Relaxed structures from a DFT study of Si substituting for Sc at the coincidence interface of Al3Sc(111) with two sheets of graphene

They can include metastable forms and reference structures, such as a clean host or a free molecule. Learned potentials proposed many of the starting structures, and made any amorphous part.

A periodic cell (Al81Sc26Si), relaxed in r2SCAN+rVV10:
108
Lattice="12.2402 0 0 0 12.2402 0 0 0 12.2402" pbc="T T T"
Al 1.982 1.988 0.016
Al 6.104 2.043 0.016
Al 10.23 1.988 0.016
Sc 4.064 4.072 0.016
Sc 8.147 4.072 0.016
Sc 12.226 4.111 0.015
Al 2.033 6.114 0.015
Al 6.105 6.114 0.016
Al 10.176 6.114 0.016
Sc 12.223 8.117 0.016
Sc 4.062 8.156 0.015
Sc 8.145 8.156 0.016
Al 1.978 10.24 0.016
Al 6.105 10.185 0.015
Al 10.228 10.241 0.016
Sc 4.103 12.235 0.015
Sc 8.106 12.234 0.016
Al 4.058 2.027 2.048
Al 8.152 2.026 2.049
Al 12.225 1.987 2.009
Al 2.018 4.066 2.048
Al 10.193 4.066 2.048
Al 2.017 8.162 2.048
Al 10.191 8.162 2.049
Al 4.057 10.202 2.049
Al 8.152 10.201 2.048
Al 12.223 10.243 2.007
Al 1.976 12.236 2.005
Al 10.234 12.233 2.006
Al 6.105 4.073 2.055
Al 4.065 6.115 2.056
Al 8.144 6.114 2.056
Al 12.224 6.113 2.064
Al 6.105 8.155 2.055
Al 6.104 12.235 2.064
Al 2.018 2.027 4.088
Al 6.104 2.034 4.095
Al 10.193 2.026 4.087
Sc 4.058 4.067 4.09
Sc 8.151 4.066 4.089
Sc 12.224 4.072 4.093
Al 2.025 6.114 4.097
Al 6.105 6.114 4.091
Al 10.184 6.114 4.096
Sc 4.057 8.161 4.09
Sc 8.151 8.161 4.09
Sc 12.224 8.156 4.093
Al 2.018 10.202 4.088
Al 6.104 10.194 4.095
Al 10.191 10.202 4.087
Sc 4.063 12.235 4.093
Sc 8.147 12.234 4.094
Sc 12.226 12.234 4.133
Al 4.064 2.034 6.136
Al 8.145 2.034 6.136
Al 12.224 2.042 6.135
Al 2.024 4.074 6.135
Al 6.105 4.07 6.136
Al 10.185 4.073 6.135
Al 4.059 6.114 6.136
Al 8.15 6.114 6.135
Al 12.225 6.114 6.135
Al 2.024 8.155 6.136
Al 6.104 8.158 6.135
Al 10.185 8.154 6.136
Al 4.064 10.195 6.136
Al 8.145 10.194 6.135
Al 12.225 10.186 6.136
Al 2.032 12.234 6.137
Al 6.105 12.234 6.135
Al 10.177 12.234 6.134
Sc 12.224 12.235 8.138
Al 2.018 2.027 8.184
Al 6.105 2.034 8.176
Al 10.191 2.027 8.183
Sc 4.058 4.067 8.182
Sc 8.152 4.067 8.182
Sc 12.225 4.072 8.178
Al 2.025 6.114 8.175
Al 6.104 6.114 8.181
Al 10.184 6.114 8.174
Sc 4.058 8.162 8.183
Sc 8.151 8.161 8.181
Sc 12.225 8.156 8.178
Al 2.017 10.202 8.184
Al 6.105 10.194 8.176
Al 10.191 10.2 8.183
Sc 4.062 12.234 8.178
Sc 8.146 12.233 8.178
Al 4.057 2.027 10.223
Al 8.153 2.026 10.223
Al 2.018 4.066 10.223
Al 6.104 4.074 10.216
Al 10.191 4.066 10.223
Al 4.066 6.114 10.216
Al 8.144 6.114 10.215
Al 12.226 6.115 10.208
Al 2.016 8.163 10.223
Al 6.104 8.155 10.217
Al 10.191 8.162 10.224
Al 4.057 10.202 10.223
Al 8.152 10.201 10.223
Al 6.105 12.234 10.208
Al 12.226 1.988 10.262
Al 12.225 10.239 10.261
Al 1.978 12.235 10.262
Al 10.23 12.233 10.265
Si 12.228 12.238 12.238

A periodic cell (Al54C64Sc17Si), relaxed in r2SCAN+rVV10 with the first 44 atoms held:
136
Lattice="8.6554 4.9972 0 -8.6554 4.9972 0 0 0 22.6063" pbc="T T T"
C -0.731 1.244 16.466
C 2.155 1.244 16.472
C -2.894 2.493 16.453
C -0.009 2.493 16.47
C 1.433 2.492 16.475
C 4.319 2.493 16.47
C -5.058 3.741 16.466
C -2.172 3.741 16.467
C -0.73 3.742 16.472
C 2.155 3.742 16.477
C 3.598 3.743 16.466
C 6.482 3.743 16.467
C -7.221 4.992 16.475
C -4.337 4.991 16.477
C -2.893 4.991 16.479
C -0.01 4.992 16.477
C 1.433 4.992 16.479
C 4.319 4.992 16.453
C 5.761 4.992 16.453
C 8.646 4.992 16.477
C -5.058 6.242 16.475
C -2.172 6.242 16.477
C -0.73 6.241 16.475
C 2.155 6.242 16.467
C 3.598 6.241 16.453
C 6.482 6.241 16.453
C -2.894 7.49 16.472
C -0.008 7.489 16.477
C 1.434 7.49 16.472
C 4.319 7.49 16.453
C -0.73 8.739 16.479
C 2.155 8.739 16.47
Al -2.2 2.061 20.087
Al 0.738 2.064 20.078
Al -6.503 4.604 20.078
Al -0.728 4.604 20.079
Al 5.04 4.607 20.087
Al -5.081 7.057 20.078
Al -2.149 7.057 20.079
Al 0.686 7.061 20.079
Al 3.625 7.058 20.087
Sc -3.615 4.575 20.22
Sc 2.155 4.575 20.22
Sc 7.925 4.575 20.22
Al -0.735 1.255 2.308
Sc 2.151 1.254 2.305
Al -5.059 3.755 2.316
Al -2.181 3.756 2.313
Al 0.71 3.756 2.308
Al 3.589 3.755 2.313
Al 6.477 3.753 2.309
Al -3.62 6.25 2.309
Sc -0.734 6.251 2.307
Al 2.151 6.25 2.314
Sc 5.036 6.251 2.333
Al 0.707 8.751 2.303
Al -2.175 2.083 4.69
Al 0.709 2.09 4.662
Al 3.586 2.096 4.667
Al -6.505 4.592 4.671
Sc -3.628 4.586 4.691
Al -0.742 4.593 4.669
Sc 2.148 4.598 4.689
Al 5.043 4.589 4.691
Sc 7.928 4.585 4.659
Al -2.179 7.088 4.662
Al 0.707 7.086 4.668
Al 3.6 7.084 4.706
Al 0.674 0.433 7.045
Sc -0.697 2.956 6.994
Sc -3.627 7.875 6.997
Sc 2.102 7.95 6.998
Al -0.758 7.952 7.045
Al 2.16 2.96 7.057
Al -5.07 5.404 7.068
Al -2.201 5.399 7.057
Al 0.723 5.439 7.067
Al 3.613 5.433 7.15
Al 6.469 5.43 7.109
Al -3.615 2.899 7.152
Al -0.82 1.253 9.379
Sc 2.113 1.298 9.373
Al -2.236 3.741 9.426
Al 3.577 3.823 9.417
Al 6.443 3.841 9.379
Sc -0.783 6.279 9.37
Al -5.15 3.827 9.507
Al 0.734 3.824 9.506
Al -3.663 6.214 9.513
Al 2.052 6.305 9.511
Si 4.621 6.496 9.45
Al 0.611 8.816 9.523
C 0.046 0.035 13.115
C -2.118 1.285 13.105
C 0.767 1.285 13.106
C 2.21 1.285 13.102
C -4.282 2.534 13.111
C -1.396 2.534 13.109
C 0.046 2.535 13.111
C 2.932 2.535 13.108
C 4.374 2.534 13.112
C -6.445 3.783 13.121
C -3.56 3.783 13.114
C -2.118 3.784 13.115
C 0.768 3.783 13.118
C 2.21 3.784 13.117
C 5.096 3.783 13.109
C 6.538 3.784 13.114
C -5.723 5.032 13.112
C -4.281 5.033 13.118
C -1.396 5.033 13.124
C 0.046 5.033 13.127
C 2.932 5.033 13.115
C 4.374 5.033 13.107
C 7.259 5.033 13.111
C -3.56 6.282 13.116
C -2.117 6.282 13.122
C 0.768 6.282 13.131
C 2.21 6.282 13.121
C 5.095 6.282 13.104
C -1.396 7.531 13.123
C 0.046 7.531 13.129
C 2.931 7.531 13.118
C 0.768 8.781 13.122
Al 0.733 0.433 22.517
Al -3.618 2.89 22.527
Al 2.152 2.889 22.522
Al -5.079 5.426 22.52
Al -2.155 5.428 22.521
Al 0.69 5.428 22.52
Al 3.617 5.428 22.526
Al 6.46 5.427 22.525
Al -0.733 7.884 22.518
Sc -0.731 2.917 22.58
Sc 5.037 2.915 22.581
Sc 2.154 7.914 22.581

A periodic cell (Al54C64Sc17Si), relaxed in r2SCAN+rVV10 with the first 44 atoms held:
136
Lattice="8.6554 4.9972 0 -8.6554 4.9972 0 0 0 22.6063" pbc="T T T"
C -0.731 1.244 16.466
C 2.155 1.244 16.472
C -2.894 2.493 16.453
C -0.009 2.493 16.47
C 1.433 2.492 16.475
C 4.319 2.493 16.47
C -5.058 3.741 16.466
C -2.172 3.741 16.467
C -0.73 3.742 16.472
C 2.155 3.742 16.477
C 3.598 3.743 16.466
C 6.482 3.743 16.467
C -7.221 4.992 16.475
C -4.337 4.991 16.477
C -2.893 4.991 16.479
C -0.01 4.992 16.477
C 1.433 4.992 16.479
C 4.319 4.992 16.453
C 5.761 4.992 16.453
C 8.646 4.992 16.477
C -5.058 6.242 16.475
C -2.172 6.242 16.477
C -0.73 6.241 16.475
C 2.155 6.242 16.467
C 3.598 6.241 16.453
C 6.482 6.241 16.453
C -2.894 7.49 16.472
C -0.008 7.489 16.477
C 1.434 7.49 16.472
C 4.319 7.49 16.453
C -0.73 8.739 16.479
C 2.155 8.739 16.47
Al -2.2 2.061 20.087
Al 0.738 2.064 20.078
Al -6.503 4.604 20.078
Al -0.728 4.604 20.079
Al 5.04 4.607 20.087
Al -5.081 7.057 20.078
Al -2.149 7.057 20.079
Al 0.686 7.061 20.079
Al 3.625 7.058 20.087
Sc -3.615 4.575 20.22
Sc 2.155 4.575 20.22
Sc 7.925 4.575 20.22
Al -0.735 1.252 2.315
Sc 2.15 1.253 2.333
Al -5.065 3.752 2.309
Al -2.179 3.752 2.304
Al 0.711 3.754 2.316
Al 3.588 3.755 2.313
Al 6.479 3.755 2.309
Al 2.149 6.25 2.309
Al -3.621 6.251 2.308
Sc -0.735 6.251 2.306
Sc 5.035 6.25 2.308
Al 0.702 8.752 2.313
Al -2.18 2.088 4.669
Al 0.713 2.086 4.707
Al 3.593 2.082 4.689
Al -6.499 4.588 4.69
Sc -3.615 4.584 4.659
Al -0.736 4.59 4.671
Sc 2.14 4.585 4.69
Al 5.026 4.591 4.669
Sc 7.916 4.598 4.689
Al -2.178 7.086 4.663
Al 0.699 7.093 4.668
Al 3.59 7.087 4.662
Al -3.646 2.953 7.045
Sc -0.785 2.95 7
Sc 5.07 2.953 6.995
Al -2.213 5.427 7.045
Sc 2.14 7.874 6.997
Al 0.726 0.433 7.149
Al -5.073 5.429 7.109
Al 0.698 5.402 7.069
Al 3.566 5.397 7.056
Al 6.489 5.437 7.068
Al -0.729 7.957 7.058
Al 2.152 2.896 7.152
Al 3.53 3.737 9.419
Al -5.101 3.84 9.374
Al -3.703 6.247 9.383
Sc -0.775 6.292 9.372
Sc 4.98 6.277 9.371
Al 0.688 8.821 9.424
Al -0.851 1.306 9.508
Si 1.712 1.491 9.451
Al -2.279 3.815 9.526
Al 0.617 3.824 9.517
Al 6.498 3.821 9.507
Al 2.104 6.211 9.51
C 0.074 0.088 13.117
C -2.088 1.337 13.111
C 0.796 1.337 13.113
C 2.238 1.337 13.107
C -4.254 2.587 13.104
C -1.368 2.586 13.118
C 0.074 2.586 13.118
C 2.959 2.586 13.108
C 4.402 2.586 13.109
C -6.417 3.836 13.111
C -3.532 3.836 13.112
C -2.09 3.835 13.118
C 0.796 3.836 13.12
C 2.238 3.836 13.116
C 5.124 3.835 13.111
C 6.566 3.836 13.117
C -5.696 5.085 13.107
C -4.254 5.085 13.11
C -1.368 5.085 13.125
C 0.074 5.085 13.13
C 2.959 5.085 13.115
C 4.401 5.084 13.105
C 7.287 5.085 13.118
C -3.532 6.334 13.112
C -2.09 6.334 13.122
C 0.795 6.334 13.128
C 2.238 6.334 13.119
C 5.123 6.334 13.098
C -1.368 7.583 13.124
C 0.074 7.584 13.128
C 2.959 7.583 13.111
C 0.796 8.833 13.117
Al 0.732 0.431 22.525
Al -3.619 2.887 22.519
Al 2.152 2.889 22.526
Al -5.082 5.427 22.523
Al -2.153 5.429 22.517
Al 0.69 5.426 22.52
Al 3.614 5.427 22.521
Al 6.46 5.427 22.52
Al -0.734 7.886 22.523
Sc -0.732 2.916 22.581
Sc 5.038 2.916 22.58
Sc 2.15 7.912 22.581

A periodic cell (Al54C64Sc17Si), relaxed in r2SCAN+rVV10 with the first 44 atoms held:
136
Lattice="8.6554 4.9972 0 -8.6554 4.9972 0 0 0 22.6063" pbc="T T T"
C -0.731 1.244 16.466
C 2.155 1.244 16.472
C -2.894 2.493 16.453
C -0.009 2.493 16.47
C 1.433 2.492 16.475
C 4.319 2.493 16.47
C -5.058 3.741 16.466
C -2.172 3.741 16.467
C -0.73 3.742 16.472
C 2.155 3.742 16.477
C 3.598 3.743 16.466
C 6.482 3.743 16.467
C -7.221 4.992 16.475
C -4.337 4.991 16.477
C -2.893 4.991 16.479
C -0.01 4.992 16.477
C 1.433 4.992 16.479
C 4.319 4.992 16.453
C 5.761 4.992 16.453
C 8.646 4.992 16.477
C -5.058 6.242 16.475
C -2.172 6.242 16.477
C -0.73 6.241 16.475
C 2.155 6.242 16.467
C 3.598 6.241 16.453
C 6.482 6.241 16.453
C -2.894 7.49 16.472
C -0.008 7.489 16.477
C 1.434 7.49 16.472
C 4.319 7.49 16.453
C -0.73 8.739 16.479
C 2.155 8.739 16.47
Al -2.2 2.061 20.087
Al 0.738 2.064 20.078
Al -6.503 4.604 20.078
Al -0.728 4.604 20.079
Al 5.04 4.607 20.087
Al -5.081 7.057 20.078
Al -2.149 7.057 20.079
Al 0.686 7.061 20.079
Al 3.625 7.058 20.087
Sc -3.615 4.575 20.22
Sc 2.155 4.575 20.22
Sc 7.925 4.575 20.22
Al -0.738 1.254 2.309
Sc 2.148 1.255 2.307
Al -5.064 3.756 2.308
Al -2.185 3.756 2.313
Al 0.704 3.754 2.309
Al 3.589 3.753 2.304
Al 6.478 3.756 2.316
Al -3.623 6.25 2.314
Sc -0.738 6.252 2.333
Al 2.147 6.253 2.308
Sc 5.033 6.252 2.306
Al 0.7 8.754 2.313
Al -2.189 2.097 4.667
Al 0.701 2.092 4.662
Al 3.587 2.09 4.668
Al -6.518 4.593 4.668
Sc -3.628 4.599 4.689
Al -0.732 4.59 4.69
Sc 2.153 4.586 4.658
Al 5.031 4.592 4.671
Sc 7.907 4.587 4.69
Al -2.175 7.085 4.706
Al 0.705 7.081 4.689
Al 3.589 7.088 4.662
Sc -0.748 2.88 6.997
Al 2.12 2.956 7.046
Sc 4.981 2.953 6.998
Al 3.553 5.431 7.045
Sc 2.181 7.953 6.993
Al 0.677 0.403 7.056
Al -3.617 2.962 7.058
Al -5.055 5.44 7.068
Al -2.164 5.433 7.148
Al 0.693 5.431 7.108
Al 6.463 5.405 7.068
Al -0.737 7.897 7.15
Sc 2.091 1.282 9.371
Al -2.2 3.826 9.425
Al 0.664 3.845 9.379
Al 2.059 6.251 9.381
Sc 4.99 6.296 9.373
Si -1.174 6.494 9.447
Al 0.64 8.739 9.422
Al -0.787 1.214 9.505
Al -5.046 3.825 9.5
Al 3.484 3.819 9.515
Al 6.381 3.829 9.513
Al -3.737 6.307 9.515
C 0.08 0.114 13.12
C -2.082 1.364 13.107
C 0.8 1.364 13.107
C 2.244 1.364 13.102
C -4.248 2.615 13.105
C -1.362 2.614 13.112
C 0.08 2.614 13.112
C 2.966 2.615 13.11
C 4.408 2.614 13.12
C -6.412 3.862 13.117
C -3.526 3.863 13.116
C -2.084 3.863 13.116
C 0.801 3.863 13.115
C 2.244 3.864 13.117
C 5.129 3.862 13.119
C 6.572 3.862 13.124
C -5.689 5.111 13.11
C -4.247 5.112 13.119
C -1.362 5.112 13.121
C 0.08 5.112 13.12
C 2.965 5.112 13.116
C 4.407 5.111 13.108
C 7.294 5.111 13.12
C -3.526 6.361 13.122
C -2.083 6.361 13.126
C 0.801 6.361 13.121
C 2.243 6.361 13.117
C 5.129 6.361 13.098
C -1.362 7.61 13.127
C 0.08 7.61 13.125
C 2.965 7.611 13.114
C 0.801 8.859 13.122
Al 0.729 0.431 22.52
Al -3.62 2.89 22.523
Al 2.15 2.887 22.518
Al -5.082 5.428 22.519
Al -2.155 5.429 22.525
Al 0.688 5.428 22.523
Al 3.616 5.43 22.518
Al 6.46 5.426 22.521
Al -0.735 7.887 22.526
Sc -0.735 2.916 22.581
Sc 5.037 2.917 22.581
Sc 2.152 7.915 22.58

A periodic cell (Al54C64Sc17Si), relaxed in r2SCAN+rVV10 with the first 44 atoms held:
136
Lattice="8.6554 4.9972 0 -8.6554 4.9972 0 0 0 22.6063" pbc="T T T"
C -0.731 1.244 16.466
C 2.155 1.244 16.472
C -2.894 2.493 16.453
C -0.009 2.493 16.47
C 1.433 2.492 16.475
C 4.319 2.493 16.47
C -5.058 3.741 16.466
C -2.172 3.741 16.467
C -0.73 3.742 16.472
C 2.155 3.742 16.477
C 3.598 3.743 16.466
C 6.482 3.743 16.467
C -7.221 4.992 16.475
C -4.337 4.991 16.477
C -2.893 4.991 16.479
C -0.01 4.992 16.477
C 1.433 4.992 16.479
C 4.319 4.992 16.453
C 5.761 4.992 16.453
C 8.646 4.992 16.477
C -5.058 6.242 16.475
C -2.172 6.242 16.477
C -0.73 6.241 16.475
C 2.155 6.242 16.467
C 3.598 6.241 16.453
C 6.482 6.241 16.453
C -2.894 7.49 16.472
C -0.008 7.489 16.477
C 1.434 7.49 16.472
C 4.319 7.49 16.453
C -0.73 8.739 16.479
C 2.155 8.739 16.47
Al -2.2 2.061 20.087
Al 0.738 2.064 20.078
Al -6.503 4.604 20.078
Al -0.728 4.604 20.079
Al 5.04 4.607 20.087
Al -5.081 7.057 20.078
Al -2.149 7.057 20.079
Al 0.686 7.061 20.079
Al 3.625 7.058 20.087
Sc -3.615 4.575 20.22
Sc 2.155 4.575 20.22
Sc 7.925 4.575 20.22
Sc 2.153 7.914 0.018
Al -0.731 1.254 2.307
Sc 2.151 1.26 2.304
Al -5.057 3.755 2.336
Al -2.183 3.752 2.306
Al 0.707 3.757 2.308
Al 3.592 3.758 2.308
Al 6.481 3.752 2.309
Sc -0.74 6.25 2.304
Al 2.15 6.248 2.334
Sc 5.041 6.248 2.305
Al -3.622 6.251 2.308
Al 0.703 8.754 2.335
Al -2.192 2.101 4.673
Al 0.706 2.076 4.674
Al 3.594 2.076 4.674
Sc -3.587 4.61 4.664
Al -0.723 4.595 4.673
Sc 2.148 4.551 4.663
Al 5.019 4.595 4.673
Sc 7.884 4.611 4.663
Al -2.164 7.099 4.675
Al -6.504 4.544 4.752
Al 0.746 7.112 4.752
Al 3.556 7.11 4.752
Sc -0.741 2.932 7.003
Sc 5.035 2.931 7.005
Al -3.692 2.948 7.058
Al 2.148 2.977 7.07
Al -7.937 5.378 7.058
Al -5.081 5.378 7.056
Al -2.22 5.403 7.072
Al 6.513 5.406 7.072
Al 0.744 5.478 7.052
Al 3.547 5.48 7.053
Al -0.68 7.948 7.06
Si 2.115 7.981 7.228
Sc 2.145 1.321 9.392
Sc -0.781 6.247 9.392
Sc 5.071 6.247 9.394
Al -0.723 1.25 9.482
Al -5.087 3.76 9.464
Al -2.214 3.767 9.486
Al 0.712 3.799 9.482
Al 3.573 3.801 9.47
Al 6.507 3.771 9.483
Al -3.64 6.245 9.488
Al 2.145 6.3 9.465
Al 0.716 8.761 9.482
C -2.078 1.273 13.109
C 0.805 1.273 13.11
C -4.244 2.523 13.106
C -1.357 2.522 13.118
C 0.084 2.523 13.12
C 2.97 2.523 13.111
C -6.408 3.771 13.117
C -3.521 3.772 13.116
C -2.079 3.771 13.123
C 0.806 3.771 13.127
C 2.248 3.772 13.123
C 5.134 3.771 13.118
C -8.572 5.02 13.12
C -5.685 5.019 13.108
C -4.243 5.021 13.117
C -1.358 5.02 13.131
C 0.084 5.021 13.134
C 2.969 5.02 13.119
C 4.411 5.019 13.108
C 7.298 5.02 13.121
C -6.407 6.27 13.102
C -3.522 6.27 13.122
C -2.08 6.27 13.13
C 0.806 6.27 13.132
C 2.248 6.27 13.123
C 5.134 6.27 13.098
C -4.243 7.519 13.119
C -1.358 7.519 13.131
C 0.084 7.519 13.132
C 2.969 7.519 13.115
C -2.079 8.769 13.125
C 0.806 8.768 13.123
Al 0.734 0.429 22.522
Al -3.621 2.89 22.524
Al 2.154 2.888 22.515
Al -5.081 5.423 22.522
Al -2.154 5.428 22.515
Al 0.692 5.43 22.522
Al 3.613 5.431 22.523
Al 6.461 5.427 22.516
Al -0.73 7.886 22.523
Sc -0.731 2.917 22.582
Sc 5.038 2.916 22.584

A periodic cell (Al54C64Sc17Si), relaxed in r2SCAN+rVV10 with the first 44 atoms held:
136
Lattice="8.6554 4.9972 0 -8.6554 4.9972 0 0 0 22.6063" pbc="T T T"
C -0.731 1.244 16.466
C 2.155 1.244 16.472
C -2.894 2.493 16.453
C -0.009 2.493 16.47
C 1.433 2.492 16.475
C 4.319 2.493 16.47
C -5.058 3.741 16.466
C -2.172 3.741 16.467
C -0.73 3.742 16.472
C 2.155 3.742 16.477
C 3.598 3.743 16.466
C 6.482 3.743 16.467
C -7.221 4.992 16.475
C -4.337 4.991 16.477
C -2.893 4.991 16.479
C -0.01 4.992 16.477
C 1.433 4.992 16.479
C 4.319 4.992 16.453
C 5.761 4.992 16.453
C 8.646 4.992 16.477
C -5.058 6.242 16.475
C -2.172 6.242 16.477
C -0.73 6.241 16.475
C 2.155 6.242 16.467
C 3.598 6.241 16.453
C 6.482 6.241 16.453
C -2.894 7.49 16.472
C -0.008 7.489 16.477
C 1.434 7.49 16.472
C 4.319 7.49 16.453
C -0.73 8.739 16.479
C 2.155 8.739 16.47
Al -2.2 2.061 20.087
Al 0.738 2.064 20.078
Al -6.503 4.604 20.078
Al -0.728 4.604 20.079
Al 5.04 4.607 20.087
Al -5.081 7.057 20.078
Al -2.149 7.057 20.079
Al 0.686 7.061 20.079
Al 3.625 7.058 20.087
Sc -3.615 4.575 20.22
Sc 2.155 4.575 20.22
Sc 7.925 4.575 20.22
Al -0.729 1.243 2.276
Sc 2.155 1.248 2.293
Al -5.066 3.75 2.298
Al -2.179 3.756 2.276
Al 0.716 3.755 2.283
Al 3.585 3.762 2.278
Al 6.485 3.758 2.284
Al -3.616 6.249 2.275
Sc -0.728 6.254 2.303
Al 2.151 6.259 2.305
Sc 5.033 6.256 2.293
Al 0.714 8.747 2.305
Al -2.176 2.094 4.618
Al 0.727 2.075 4.631
Al 3.594 2.087 4.617
Sc -3.608 4.598 4.627
Al -0.728 4.595 4.636
Al 5.031 4.609 4.63
Al -2.166 7.09 4.635
Al -6.504 4.564 4.67
Sc 2.15 4.58 4.658
Sc 7.913 4.593 4.659
Al 0.725 7.098 4.692
Al 3.572 7.099 4.668
Sc -0.712 2.889 6.883
Sc 5.013 2.963 6.88
Al 0.685 0.399 7.046
Al -3.563 2.934 6.981
Al 3.554 5.419 7.046
Al -5.029 5.472 6.98
Al 2.145 2.915 7.06
Al -2.161 5.435 7.07
Al 0.647 5.41 7.091
Al 6.464 5.425 7.059
Al -0.777 7.879 7.094
Sc 2.186 7.945 7.137
Al -4.428 4.128 9.271
Al 0.767 3.586 9.415
Al -1.92 3.811 9.353
Al 6.353 3.899 9.422
Al 1.997 5.899 9.36
Sc -6.474 6.063 9.405
Sc 4.878 6.39 9.405
Al -3.447 6.46 9.351
Al 0.315 8.804 9.366
Al -0.793 1.281 9.481
Al 3.578 3.7 9.481
Si 2.398 8.068 10.27
C -2.13 1.374 13.15
C 0.032 0.123 13.179
C 0.752 1.373 13.161
C 2.196 1.374 13.158
C -4.296 2.624 13.19
C -1.41 2.623 13.153
C 0.032 2.623 13.155
C 2.918 2.624 13.152
C 4.36 2.623 13.155
C -6.461 3.873 13.228
C -3.574 3.872 13.17
C -2.131 3.873 13.154
C 0.753 3.872 13.159
C 2.195 3.873 13.162
C 5.081 3.871 13.154
C 6.524 3.872 13.16
C -5.738 5.121 13.19
C -4.295 5.122 13.171
C -1.41 5.122 13.155
C 0.032 5.122 13.166
C 2.916 5.121 13.178
C 4.359 5.12 13.159
C 7.245 5.121 13.161
C -3.574 6.371 13.155
C -2.131 6.371 13.156
C 0.753 6.37 13.193
C 2.195 6.369 13.213
C 5.081 6.371 13.155
C -1.41 7.62 13.166
C 0.032 7.62 13.193
C 2.917 7.619 13.227
C 0.752 8.869 13.212
Al 0.735 0.429 22.511
Al -3.619 2.886 22.512
Al 2.153 2.89 22.511
Al -5.083 5.427 22.507
Al -2.151 5.429 22.51
Al 0.69 5.43 22.512
Al 3.615 5.431 22.512
Al 6.463 5.427 22.513
Al -0.729 7.883 22.516
Sc -0.731 2.915 22.56
Sc 5.04 2.918 22.56
Sc 2.153 7.914 22.575

A periodic cell (Al54C64Sc17Si), relaxed in r2SCAN+rVV10 with the first 44 atoms held:
136
Lattice="8.6554 4.9972 0 -8.6554 4.9972 0 0 0 22.6063" pbc="T T T"
C -0.731 1.244 16.466
C 2.155 1.244 16.472
C -2.894 2.493 16.453
C -0.009 2.493 16.47
C 1.433 2.492 16.475
C 4.319 2.493 16.47
C -5.058 3.741 16.466
C -2.172 3.741 16.467
C -0.73 3.742 16.472
C 2.155 3.742 16.477
C 3.598 3.743 16.466
C 6.482 3.743 16.467
C -7.221 4.992 16.475
C -4.337 4.991 16.477
C -2.893 4.991 16.479
C -0.01 4.992 16.477
C 1.433 4.992 16.479
C 4.319 4.992 16.453
C 5.761 4.992 16.453
C 8.646 4.992 16.477
C -5.058 6.242 16.475
C -2.172 6.242 16.477
C -0.73 6.241 16.475
C 2.155 6.242 16.467
C 3.598 6.241 16.453
C 6.482 6.241 16.453
C -2.894 7.49 16.472
C -0.008 7.489 16.477
C 1.434 7.49 16.472
C 4.319 7.49 16.453
C -0.73 8.739 16.479
C 2.155 8.739 16.47
Al -2.2 2.061 20.087
Al 0.738 2.064 20.078
Al -6.503 4.604 20.078
Al -0.728 4.604 20.079
Al 5.04 4.607 20.087
Al -5.081 7.057 20.078
Al -2.149 7.057 20.079
Al 0.686 7.061 20.079
Al 3.625 7.058 20.087
Sc -3.615 4.575 20.22
Sc 2.155 4.575 20.22
Sc 7.925 4.575 20.22
Al -0.737 1.253 2.314
Sc 2.149 1.254 2.306
Al -5.06 3.756 2.314
Al -2.183 3.756 2.314
Al 0.705 3.752 2.307
Al 3.59 3.754 2.308
Al 6.478 3.754 2.314
Al -3.62 6.25 2.309
Sc -0.735 6.252 2.307
Al 2.15 6.253 2.308
Sc 5.034 6.251 2.333
Al 0.702 8.754 2.306
Al -2.186 2.087 4.705
Al 0.706 2.09 4.67
Al 3.592 2.092 4.662
Al -6.5 4.594 4.668
Sc -3.614 4.586 4.69
Al -0.737 4.59 4.671
Sc 2.14 4.586 4.659
Al 5.026 4.589 4.69
Sc 7.92 4.597 4.686
Al -2.172 7.094 4.667
Al 0.704 7.088 4.662
Al 3.589 7.081 4.69
Sc -0.696 2.952 7.003
Al 2.167 2.954 7.047
Al 0.735 5.43 7.047
Sc -3.617 7.877 6.997
Sc 2.107 7.953 6.993
Al 0.686 0.441 7.067
Al -5.044 5.401 7.058
Al -2.175 5.405 7.069
Al 3.596 5.43 7.112
Al 6.452 5.431 7.142
Al -0.75 7.961 7.055
Al -3.632 2.901 7.15
Sc 2.189 1.282 9.37
Al -5.012 3.743 9.426
Al 3.614 3.833 9.382
Al 6.483 3.834 9.412
Al 2.221 6.248 9.372
Sc -0.708 6.298 9.375
Si 5.462 6.505 9.445
Al -0.635 1.308 9.515
Al -2.097 3.837 9.509
Al 0.793 3.818 9.53
Al -3.591 6.218 9.515
Al 0.671 8.824 9.5
C -0.792 1.195 13.12
C 0.65 1.195 13.129
C -2.956 2.444 13.11
C -1.514 2.444 13.117
C 1.371 2.444 13.126
C 2.814 2.444 13.121
C -5.12 3.694 13.114
C -3.678 3.694 13.114
C -0.793 3.693 13.119
C 0.65 3.694 13.119
C 3.535 3.693 13.111
C 4.977 3.694 13.107
C -7.284 4.943 13.127
C -5.842 4.943 13.124
C -2.957 4.942 13.117
C -1.515 4.942 13.112
C 1.372 4.942 13.113
C 2.814 4.943 13.109
C 5.699 4.943 13.105
C 7.142 4.943 13.113
C -5.121 6.192 13.122
C -3.677 6.192 13.115
C -0.793 6.192 13.101
C 0.651 6.192 13.105
C 3.535 6.192 13.104
C 4.978 6.192 13.103
C -2.957 7.441 13.11
C -1.514 7.443 13.106
C 1.372 7.442 13.111
C 2.814 7.441 13.108
C -0.792 8.691 13.115
C 0.65 8.691 13.118
Al 0.73 0.432 22.518
Al -3.619 2.89 22.527
Al 2.151 2.886 22.52
Al -5.079 5.426 22.521
Al -2.156 5.428 22.52
Al 0.687 5.428 22.518
Al 3.616 5.428 22.524
Al 6.46 5.427 22.527
Al -0.734 7.886 22.521
Sc -0.734 2.916 22.582
Sc 5.036 2.915 22.581
Sc 2.151 7.915 22.58
